Relaxed structures from a DFT study of SiHF3 adsorbed on Si-terminated TaSi2(10-12)

They can include metastable forms and reference structures, such as a clean host or a free molecule. Learned potentials proposed many of the starting structures, and made any amorphous part.

A slab (F3HSi61Ta27), relaxed in rev-vdW-DF2 with the first 45 atoms held:
92
Lattice="14.3049 0 0 -4.6427 10.6756 0 0 0 25" pbc="T T F"
Si 10.787 1.638 6
Si 6.519 2.264 6.038
Si -0.298 5.197 6
Si 9.74 5.822 6.038
Si 2.923 8.755 6
Si -1.344 9.381 6.038
Si 13.721 0.529 6.488
Si 2.636 4.087 6.488
Si 5.857 7.646 6.488
Ta 8.317 0.564 6.88
Si 4.068 1.101 6.86
Ta 11.538 4.123 6.88
Si 7.289 4.66 6.86
Ta 0.454 7.681 6.88
Si 10.509 8.218 6.86
Ta 0.257 3.004 7.31
Ta 3.478 6.563 7.31
Ta 6.698 10.121 7.31
Ta 1.67 0.107 7.74
Ta 4.891 3.665 7.74
Ta 8.112 7.224 7.74
Si 9.069 3.049 7.759
Si -2.015 6.607 7.759
Si 1.205 10.166 7.759
Si 12.182 1.921 8.132
Si 1.098 5.48 8.132
Si 4.319 9.038 8.132
Si 6.761 2.045 8.581
Si 2.493 2.671 8.62
Si 9.981 5.604 8.581
Si 5.714 6.229 8.62
Si -1.103 9.162 8.581
Si 8.935 9.788 8.62
Si 9.695 0.936 9.069
Si -1.389 4.494 9.069
Si 1.831 8.053 9.069
Si 0.042 1.508 9.442
Si 3.263 5.067 9.442
Si 6.483 8.625 9.442
Ta 4.291 0.971 9.461
Ta 7.512 4.53 9.461
Ta 10.733 8.088 9.461
Ta 10.536 3.411 9.891
Ta -0.548 6.97 9.891
Ta 2.672 10.528 9.891
Ta 11.943 0.517 10.297
Si 5.056 3.449 10.31
Si 8.256 6.994 10.312
Ta 4.088 7.635 10.303
Si -2.823 10.557 10.31
Ta 0.876 4.085 10.38
Si 8.171 2.328 10.698
Si 11.377 5.886 10.696
Si 0.312 9.451 10.709
Si 2.761 2.428 11.152
Si 12.789 3.09 11.202
Si 1.724 6.695 11.166
Si 9.137 9.575 11.222
Si 4.914 10.197 11.168
Si 5.935 6.021 11.258
Si 5.661 1.362 11.684
Si 8.854 4.922 11.726
Si -2.226 8.5 11.727
Ta 0.282 1.397 12.032
Ta 3.525 4.958 12.013
Ta 6.726 8.525 12.024
Si -0.761 5.468 12.127
Si 10.398 1.916 12.201
Si 2.543 9.035 12.206
Ta 3.325 0.234 12.383
Ta 6.532 3.79 12.395
Ta 9.749 7.359 12.383
Ta 7.909 0.91 12.84
Ta 11.115 4.451 12.843
Si 12.208 0.236 12.94
Ta 0.052 8.024 12.9
Si 4.372 7.354 12.954
Si 1.525 3.441 13.124
Si -3.799 9.784 13.234
Si 4.093 2.667 13.265
Si 1.364 5.778 13.34
Si 7.353 6.22 13.262
Si -2.275 6.824 13.538
Si 12.681 2.572 13.591
Si 8.851 3.305 13.618
Si 4.897 9.752 13.568
Si 1.013 10.458 13.599
H 1.159 7.216 14.274
Si -0.538 8.421 15.446
F -1.808 9.37 15.768
F -0.809 7.073 16.297
F 0.65 9.116 16.297

A slab (F3HSi61Ta27), relaxed in rev-vdW-DF2 with the first 45 atoms held:
92
Lattice="14.3049 0 0 -4.6427 10.6756 0 0 0 25" pbc="T T F"
Si 10.787 1.638 6
Si 6.519 2.264 6.038
Si -0.298 5.197 6
Si 9.74 5.822 6.038
Si 2.923 8.755 6
Si -1.344 9.381 6.038
Si 13.721 0.529 6.488
Si 2.636 4.087 6.488
Si 5.857 7.646 6.488
Ta 8.317 0.564 6.88
Si 4.068 1.101 6.86
Ta 11.538 4.123 6.88
Si 7.289 4.66 6.86
Ta 0.454 7.681 6.88
Si 10.509 8.218 6.86
Ta 0.257 3.004 7.31
Ta 3.478 6.563 7.31
Ta 6.698 10.121 7.31
Ta 1.67 0.107 7.74
Ta 4.891 3.665 7.74
Ta 8.112 7.224 7.74
Si 9.069 3.049 7.759
Si -2.015 6.607 7.759
Si 1.205 10.166 7.759
Si 12.182 1.921 8.132
Si 1.098 5.48 8.132
Si 4.319 9.038 8.132
Si 6.761 2.045 8.581
Si 2.493 2.671 8.62
Si 9.981 5.604 8.581
Si 5.714 6.229 8.62
Si -1.103 9.162 8.581
Si 8.935 9.788 8.62
Si 9.695 0.936 9.069
Si -1.389 4.494 9.069
Si 1.831 8.053 9.069
Si 0.042 1.508 9.442
Si 3.263 5.067 9.442
Si 6.483 8.625 9.442
Ta 4.291 0.971 9.461
Ta 7.512 4.53 9.461
Ta 10.733 8.088 9.461
Ta 10.536 3.411 9.891
Ta -0.548 6.97 9.891
Ta 2.672 10.528 9.891
Ta 11.949 0.515 10.302
Si 5.047 3.442 10.312
Ta 0.865 4.073 10.3
Si 8.267 7 10.312
Ta 4.086 7.631 10.302
Si -2.817 10.559 10.312
Si 8.179 2.326 10.697
Si 11.399 5.884 10.697
Si 0.316 9.442 10.697
Si 12.777 3.083 11.174
Si 1.693 6.642 11.176
Si 4.914 10.201 11.175
Si 2.702 2.46 11.258
Si 5.922 6.018 11.26
Si 9.143 9.577 11.259
Si 5.649 1.36 11.713
Si 8.87 4.918 11.714
Si -2.214 8.477 11.713
Ta 0.289 1.412 12.02
Ta 3.508 4.969 12.023
Ta 6.73 8.528 12.023
Si 10.404 1.926 12.21
Si -0.681 5.485 12.21
Si 2.539 9.043 12.211
Ta 3.324 0.231 12.385
Ta 6.545 3.789 12.387
Ta 9.766 7.348 12.387
Ta 7.913 0.915 12.84
Ta 11.135 4.473 12.84
Ta 0.05 8.031 12.841
Si 12.213 0.267 12.945
Si 1.124 3.823 12.941
Si 4.346 7.382 12.944
Si 4.157 2.668 13.237
Si 7.377 6.226 13.238
Si -3.705 9.785 13.237
Si 12.767 2.645 13.577
Si 8.867 3.314 13.62
Si 1.677 6.198 13.579
Si -2.218 6.872 13.621
Si 4.9 9.761 13.577
Si 1.002 10.431 13.62
F 0.183 1.367 16.225
F 2.029 3.15 16.223
H 2.612 0.697 16.299
Si 1.645 1.702 16.752
F 1.588 1.762 18.334

A slab (F3HSi61Ta27), relaxed in rev-vdW-DF2 with the first 45 atoms held:
92
Lattice="14.3049 0 0 -4.6427 10.6756 0 0 0 25" pbc="T T F"
Si 10.787 1.638 6
Si 6.519 2.264 6.038
Si -0.298 5.197 6
Si 9.74 5.822 6.038
Si 2.923 8.755 6
Si -1.344 9.381 6.038
Si 13.721 0.529 6.488
Si 2.636 4.087 6.488
Si 5.857 7.646 6.488
Ta 8.317 0.564 6.88
Si 4.068 1.101 6.86
Ta 11.538 4.123 6.88
Si 7.289 4.66 6.86
Ta 0.454 7.681 6.88
Si 10.509 8.218 6.86
Ta 0.257 3.004 7.31
Ta 3.478 6.563 7.31
Ta 6.698 10.121 7.31
Ta 1.67 0.107 7.74
Ta 4.891 3.665 7.74
Ta 8.112 7.224 7.74
Si 9.069 3.049 7.759
Si -2.015 6.607 7.759
Si 1.205 10.166 7.759
Si 12.182 1.921 8.132
Si 1.098 5.48 8.132
Si 4.319 9.038 8.132
Si 6.761 2.045 8.581
Si 2.493 2.671 8.62
Si 9.981 5.604 8.581
Si 5.714 6.229 8.62
Si -1.103 9.162 8.581
Si 8.935 9.788 8.62
Si 9.695 0.936 9.069
Si -1.389 4.494 9.069
Si 1.831 8.053 9.069
Si 0.042 1.508 9.442
Si 3.263 5.067 9.442
Si 6.483 8.625 9.442
Ta 4.291 0.971 9.461
Ta 7.512 4.53 9.461
Ta 10.733 8.088 9.461
Ta 10.536 3.411 9.891
Ta -0.548 6.97 9.891
Ta 2.672 10.528 9.891
Ta 11.947 0.516 10.304
Si 5.046 3.447 10.307
Ta 0.861 4.073 10.303
Si 8.27 7.012 10.31
Ta 4.086 7.632 10.306
Si -2.821 10.557 10.31
Si 8.182 2.324 10.718
Si 11.397 5.885 10.702
Si 0.313 9.444 10.698
Si 12.777 3.083 11.177
Si 5.92 6.022 11.247
Si 1.692 6.631 11.178
Si 4.914 10.209 11.16
Si 2.706 2.464 11.251
Si 9.149 9.586 11.262
Si 5.675 1.38 11.711
Si 8.89 4.947 11.656
Si -2.216 8.481 11.719
Ta 0.292 1.409 12.027
Ta 3.511 4.962 12.024
Ta 6.735 8.521 12.022
Si 10.403 1.946 12.178
Si -0.683 5.474 12.208
Si 2.55 9.008 12.196
Ta 3.328 0.243 12.379
Ta 6.545 3.813 12.382
Ta 9.767 7.357 12.383
Ta 11.119 4.458 12.848
Ta 0.047 8.005 12.834
Si 12.208 0.273 12.938
Si 1.137 3.806 12.949
Ta 7.941 0.901 12.957
Si 4.344 7.337 12.956
Si 4.151 2.662 13.242
Si 7.373 6.233 13.227
Si -3.712 9.782 13.248
Si 4.927 9.689 13.52
Si 0.971 10.377 13.523
Si 12.775 2.648 13.583
Si 1.655 6.17 13.586
Si -2.227 6.867 13.618
Si 8.819 3.45 13.656
H 8.667 1.838 14.4
Si 7.652 0.379 15.546
F 2.512 9.575 15.97
F 6.638 1.393 16.274
F 9.008 0.529 16.405

A slab (F3HSi61Ta27), relaxed in rev-vdW-DF2 with the first 45 atoms held:
92
Lattice="14.3049 0 0 -4.6427 10.6756 0 0 0 25" pbc="T T F"
Si 10.787 1.638 6
Si 6.519 2.264 6.038
Si -0.298 5.197 6
Si 9.74 5.822 6.038
Si 2.923 8.755 6
Si -1.344 9.381 6.038
Si 13.721 0.529 6.488
Si 2.636 4.087 6.488
Si 5.857 7.646 6.488
Ta 8.317 0.564 6.88
Si 4.068 1.101 6.86
Ta 11.538 4.123 6.88
Si 7.289 4.66 6.86
Ta 0.454 7.681 6.88
Si 10.509 8.218 6.86
Ta 0.257 3.004 7.31
Ta 3.478 6.563 7.31
Ta 6.698 10.121 7.31
Ta 1.67 0.107 7.74
Ta 4.891 3.665 7.74
Ta 8.112 7.224 7.74
Si 9.069 3.049 7.759
Si -2.015 6.607 7.759
Si 1.205 10.166 7.759
Si 12.182 1.921 8.132
Si 1.098 5.48 8.132
Si 4.319 9.038 8.132
Si 6.761 2.045 8.581
Si 2.493 2.671 8.62
Si 9.981 5.604 8.581
Si 5.714 6.229 8.62
Si -1.103 9.162 8.581
Si 8.935 9.788 8.62
Si 9.695 0.936 9.069
Si -1.389 4.494 9.069
Si 1.831 8.053 9.069
Si 0.042 1.508 9.442
Si 3.263 5.067 9.442
Si 6.483 8.625 9.442
Ta 4.291 0.971 9.461
Ta 7.512 4.53 9.461
Ta 10.733 8.088 9.461
Ta 10.536 3.411 9.891
Ta -0.548 6.97 9.891
Ta 2.672 10.528 9.891
Ta 11.949 0.514 10.302
Si 5.046 3.442 10.312
Ta 0.865 4.073 10.302
Si 8.267 7.001 10.312
Ta 4.085 7.631 10.3
Si -2.817 10.559 10.312
Si 8.179 2.325 10.697
Si 11.4 5.884 10.698
Si 0.315 9.443 10.697
Si 12.777 3.084 11.175
Si 1.692 6.642 11.174
Si 4.913 10.2 11.176
Si 2.702 2.46 11.259
Si 5.922 6.018 11.258
Si 9.143 9.576 11.26
Si 5.65 1.36 11.713
Si 8.87 4.919 11.714
Si -2.214 8.477 11.714
Ta 0.288 1.411 12.023
Ta 3.509 4.97 12.02
Ta 6.729 8.527 12.023
Si 10.403 1.926 12.211
Si -0.681 5.484 12.21
Si 2.539 9.043 12.21
Ta 3.324 0.231 12.387
Ta 6.545 3.789 12.385
Ta 9.766 7.347 12.387
Ta 7.913 0.914 12.841
Ta 11.134 4.473 12.84
Ta 0.051 8.031 12.84
Si 12.21 0.265 12.944
Si 1.129 3.825 12.945
Si 4.345 7.381 12.94
Si 4.158 2.668 13.237
Si 7.377 6.226 13.237
Si -3.707 9.785 13.239
Si 12.763 2.644 13.577
Si 8.866 3.314 13.62
Si 1.682 6.204 13.577
Si -2.217 6.873 13.62
Si 4.897 9.756 13.579
Si 1.003 10.431 13.621
F 3.385 4.925 16.229
F 5.218 6.721 16.223
H 5.819 4.273 16.3
Si 4.845 5.27 16.754
F 4.79 5.331 18.336

A slab (F3HSi61Ta27), relaxed in rev-vdW-DF2 with the first 45 atoms held:
92
Lattice="14.3049 0 0 -4.6427 10.6756 0 0 0 25" pbc="T T F"
Si 10.787 1.638 6
Si 6.519 2.264 6.038
Si -0.298 5.197 6
Si 9.74 5.822 6.038
Si 2.923 8.755 6
Si -1.344 9.381 6.038
Si 13.721 0.529 6.488
Si 2.636 4.087 6.488
Si 5.857 7.646 6.488
Ta 8.317 0.564 6.88
Si 4.068 1.101 6.86
Ta 11.538 4.123 6.88
Si 7.289 4.66 6.86
Ta 0.454 7.681 6.88
Si 10.509 8.218 6.86
Ta 0.257 3.004 7.31
Ta 3.478 6.563 7.31
Ta 6.698 10.121 7.31
Ta 1.67 0.107 7.74
Ta 4.891 3.665 7.74
Ta 8.112 7.224 7.74
Si 9.069 3.049 7.759
Si -2.015 6.607 7.759
Si 1.205 10.166 7.759
Si 12.182 1.921 8.132
Si 1.098 5.48 8.132
Si 4.319 9.038 8.132
Si 6.761 2.045 8.581
Si 2.493 2.671 8.62
Si 9.981 5.604 8.581
Si 5.714 6.229 8.62
Si -1.103 9.162 8.581
Si 8.935 9.788 8.62
Si 9.695 0.936 9.069
Si -1.389 4.494 9.069
Si 1.831 8.053 9.069
Si 0.042 1.508 9.442
Si 3.263 5.067 9.442
Si 6.483 8.625 9.442
Ta 4.291 0.971 9.461
Ta 7.512 4.53 9.461
Ta 10.733 8.088 9.461
Ta 10.536 3.411 9.891
Ta -0.548 6.97 9.891
Ta 2.672 10.528 9.891
Ta 11.949 0.515 10.302
Si 5.047 3.442 10.312
Ta 0.865 4.073 10.302
Si 8.267 7 10.312
Ta 4.086 7.631 10.301
Si -2.817 10.559 10.312
Si 8.178 2.326 10.697
Si 11.399 5.885 10.698
Si 0.316 9.442 10.697
Si 12.778 3.085 11.172
Si 1.693 6.641 11.172
Si 4.914 10.2 11.174
Si 2.702 2.459 11.26
Si 5.922 6.017 11.259
Si 9.143 9.576 11.258
Si 5.649 1.359 11.714
Si 8.87 4.918 11.714
Si -2.214 8.477 11.712
Ta 0.288 1.41 12.022
Ta 3.509 4.969 12.023
Ta 6.729 8.527 12.023
Si 10.402 1.926 12.208
Si -0.682 5.484 12.212
Si 2.539 9.043 12.21
Ta 3.324 0.23 12.387
Ta 6.545 3.789 12.387
Ta 9.765 7.348 12.388
Ta 7.913 0.914 12.84
Ta 11.134 4.472 12.839
Ta 0.049 8.032 12.84
Si 12.209 0.258 12.944
Si 1.127 3.824 12.944
Si 4.347 7.383 12.942
Si 4.156 2.667 13.239
Si 7.377 6.226 13.238
Si -3.708 9.786 13.239
Si 12.748 2.626 13.566
Si 8.866 3.314 13.621
Si 1.69 6.212 13.572
Si -2.222 6.879 13.619
Si 4.9 9.761 13.577
Si 1.002 10.431 13.621
H -0.152 5.06 15.966
F 11.783 4.823 16.801
F -0.885 2.836 16.89
Si -0.998 4.418 16.98
F -0.544 4.853 18.435
